Relaxed surfaces of Al2SnO4 (Ama2)

Miller indices refer to the conventional cell with roughly a = 8.4 Å, b = 9.4 Å, c = 5.1 Å. A slab's termination, or an adsorbate's site, needn't be the most stable one. Unless it was free, the lattice is the bulk crystal's, which may come from another functional.

A (100) slab (8 Al, 16 O and 4 Sn atoms), relaxed in r2SCAN with the first 11 atoms held:
28
Lattice="5.0344 0 0 2.5172 4.6998 0 0 0 29.3775" pbc="T T F"
Al 2.519 3.098 11.405
O 4.557 0 11.848
Al 5.037 1.601 12.291
O 1.748 1.856 12.401
Sn 2.619 0.477 13.926
O 4.33 1.728 13.926
O 1.748 1.856 15.452
Al 5.037 1.601 15.561
O 4.557 0 16.004
Al 2.519 3.098 16.447
O 4.265 2.843 16.556
O 1.73 1.854 7.175
Al 5.194 1.502 7.642
O 7.065 4.668 7.795
Al 2.512 3.042 8.131
O 4.257 2.821 8.26
O 1.79 2.935 9.785
Sn 5.162 4.242 9.751
O 4.264 2.841 11.289
O 1.834 3 18.096
Sn 5.112 4.184 18.097
O 4.264 2.782 19.584
Al 2.513 3.028 19.751
O 6.971 4.592 20.329
O 1.744 1.707 20.642
Al 5.02 1.557 20.666
Sn 2.834 0.405 22.112
O 4.251 1.786 22.199

A (100) slab (16 Al, 32 O and 8 Sn atoms), relaxed in r2SCAN:
56
Lattice="5.0344 0 0 0 9.3996 0 0 0 30.903" pbc="T T F"
O 4.296 7.591 7.144
Sn 2.918 8.994 7.317
O 4.14 2.805 8.686
O 1.804 7.676 8.739
Al 0.047 7.76 8.672
Al 2.579 3.223 9.137
O 4.453 9.393 9.067
O 2.015 4.8 9.266
Al 4.945 1.593 9.597
O 1.652 1.877 9.742
Al 2.571 6.395 9.678
O 4.32 6.613 9.817
Sn 0.136 5.203 11.223
Sn 2.565 0.432 11.324
O 4.29 1.647 11.275
O 1.844 6.457 11.317
O 1.725 1.835 12.804
O 4.276 6.523 12.837
Al 5.011 1.564 12.911
Al 2.533 6.278 12.947
O 2.044 4.675 13.376
O 4.544 9.362 13.364
Al 2.509 3.073 13.809
Al 0.002 7.765 13.826
O 4.251 2.806 13.907
O 1.751 7.521 13.947
O 1.807 2.942 15.442
Sn 0.096 4.191 15.427
O 4.324 7.642 15.461
Sn 2.613 8.891 15.476
O 4.268 2.821 16.957
O 1.734 7.505 16.996
Al 2.519 3.065 17.077
Al 5.026 7.772 17.094
O 2.026 4.662 17.539
O 4.561 9.375 17.527
Al 0.015 1.578 17.956
Al 2.494 6.264 17.992
O 1.759 1.823 18.066
O 4.242 6.535 18.099
O 4.361 1.757 19.586
Sn 0.048 5.131 19.579
O 1.773 6.347 19.628
Sn 2.653 0.503 19.68
O 1.803 1.913 21.086
Al 0.054 1.695 21.225
O 4.17 6.577 21.161
Al 2.428 6.293 21.306
O 4.532 0.101 21.637
O 1.936 4.693 21.836
Al 0.062 7.923 21.766
O 4.321 2.976 22.164
Al 2.564 3.06 22.231
O 1.623 7.504 22.218
Sn 0.4 4.294 23.586
O 1.779 2.891 23.76

A (010) slab (12 Al, 24 O and 6 Sn atoms), relaxed in r2SCAN with the first 14 atoms held:
42
Lattice="5.0344 0 0 0 8.3115 0 0 0 27.2552" pbc="T T F"
Al 2.519 4.599 11.84
Al 2.519 7.868 11.84
O 1.813 6.234 11.966
O 4.265 4.708 12.095
O 4.265 7.759 12.095
O 1.748 0.552 13.082
O 1.748 3.603 13.082
O 4.33 2.078 13.21
Al 0.002 0.443 13.337
Al 0.002 3.713 13.337
Sn 2.619 2.078 14.461
O 4.557 0 14.938
O 4.557 4.156 14.938
Sn 2.619 6.234 15.415
O 4.244 6.234 6.965
O 1.581 4.543 7.359
Al 4.971 4.793 7.432
Al 4.971 7.675 7.432
O 1.581 7.925 7.359
O 4.11 0.554 8.357
O 4.11 3.602 8.357
Al 2.364 0.437 8.628
Al 2.364 3.718 8.628
O 1.705 2.078 8.658
Sn 4.971 2.078 9.746
O 1.964 4.242 10.243
O 1.964 8.226 10.243
Sn 0.149 6.234 10.711
Al 0.011 4.589 16.538
Al 0.011 7.879 16.538
O 1.766 4.63 16.718
O 4.353 6.234 16.696
O 1.766 7.838 16.718
O 4.282 0.569 17.794
O 4.282 3.587 17.794
Al 2.534 0.368 18.081
Al 2.534 3.788 18.081
O 1.908 2.078 18.204
Sn 0.026 2.078 19.181
O 2.084 4.642 19.503
O 2.084 7.826 19.503
Sn 1.392 6.234 20.474

A (011) slab (12 Al, 24 O and 6 Sn atoms), relaxed in r2SCAN with the first 14 atoms held:
42
Lattice="5.3315 0 0 0 8.3115 0 0 0 26.2683" pbc="T T F"
Sn 3.674 6.234 11.578
O 0.811 0.552 11.911
O 0.811 3.603 11.911
Sn 4.516 2.078 12.029
O 1.764 6.234 12.495
Al 1.542 4.599 13.178
Al 1.542 7.868 13.178
O 3.18 0 13.511
O 3.18 4.156 13.511
O 4.81 2.078 14.127
O 0.493 4.708 14.596
O 0.493 7.759 14.596
Al 4.365 0.443 14.69
Al 4.365 3.713 14.69
Sn 1.777 2.078 7.306
O 3.05 0.608 7.747
O 3.05 3.548 7.747
Sn 0.808 6.234 7.814
O 3.981 6.234 8.031
Al 3.852 4.618 8.751
Al 3.852 7.849 8.751
O 0.256 4.605 9.193
O 0.256 7.862 9.193
O 1.417 2.078 9.654
Al 1.394 0.43 10.209
Al 1.394 3.726 10.209
O 2.889 4.696 10.268
O 2.889 7.771 10.268
Sn 1.274 6.234 15.926
Sn 2.187 2.078 16.273
O 3.742 0.559 16.369
O 3.742 3.597 16.369
O 4.685 6.234 16.85
Al 4.454 4.67 17.64
Al 4.454 7.797 17.64
O 0.743 4.19 17.945
O 0.743 8.277 17.945
O 2.342 2.078 18.656
Al 2.101 0.392 18.799
Al 2.101 3.764 18.799
O 3.462 4.679 19.044
O 3.462 7.788 19.044

A (211) slab (16 Al, 32 O and 8 Sn atoms), relaxed in r2SCAN with the first 22 atoms held:
56
Lattice="5.3315 0 0 -0.5776 12.1598 0 0 0 26.0126" pbc="T T F"
O 2.602 3.547 11.269
O -0.352 9.626 11.269
Al 3.341 10.173 11.365
Sn 0.72 0.298 11.464
O -0.085 2.377 11.608
Sn 3.938 6.049 11.772
Al 0.833 8.463 11.752
O 3.563 11.788 12.092
Al 3.788 2.989 12.399
O 2.292 9.212 12.414
O 0.234 7.177 12.806
O 4.233 4.517 13.207
O 3.188 1.853 13.612
Al 3.919 0.248 13.751
O 0.225 0.307 14.303
O 2.602 6.387 14.303
Al 0.964 6.933 14.398
Sn 3.097 9.219 14.498
O 2.292 11.298 14.641
Sn 1.561 2.81 14.806
Al 3.788 5.224 14.785
O 1.186 8.549 15.125
O 4.976 0.288 7.335
O 2.636 8.129 7.675
Al 3.411 6.718 8.116
O -0.273 6.458 8.184
Al 0.776 1.07 8.383
O 2.493 0.814 8.47
Sn 1.235 9.267 8.545
Al 3.314 11.926 8.647
Sn 3.101 3.116 8.698
O 2.4 5.452 8.765
O 1.047 2.83 9.018
Al 0.902 6.171 9.39
O 2.775 10.477 9.649
O 5.111 0.478 9.734
O 1.262 7.722 10.193
Al 0.928 3.474 10.693
O 0.226 5.085 10.652
O -0.065 5.949 15.469
Al 0.831 11.932 15.464
O 3.101 4.016 15.86
O 1.732 1.342 16.301
Al 0.966 9.001 16.823
O 0.462 10.732 16.787
O 0.042 3.47 17.459
Al 3.65 3.881 17.547
Sn 0.737 5.547 17.476
O 2.48 8.559 17.546
Al 3.647 7.376 17.731
O -0.134 8.018 17.701
Al 1.209 2.133 17.862
O 3.935 5.664 17.951
O 2.554 3.002 18.476
Sn 4.515 11.237 18.47
O 0.435 0.862 18.734
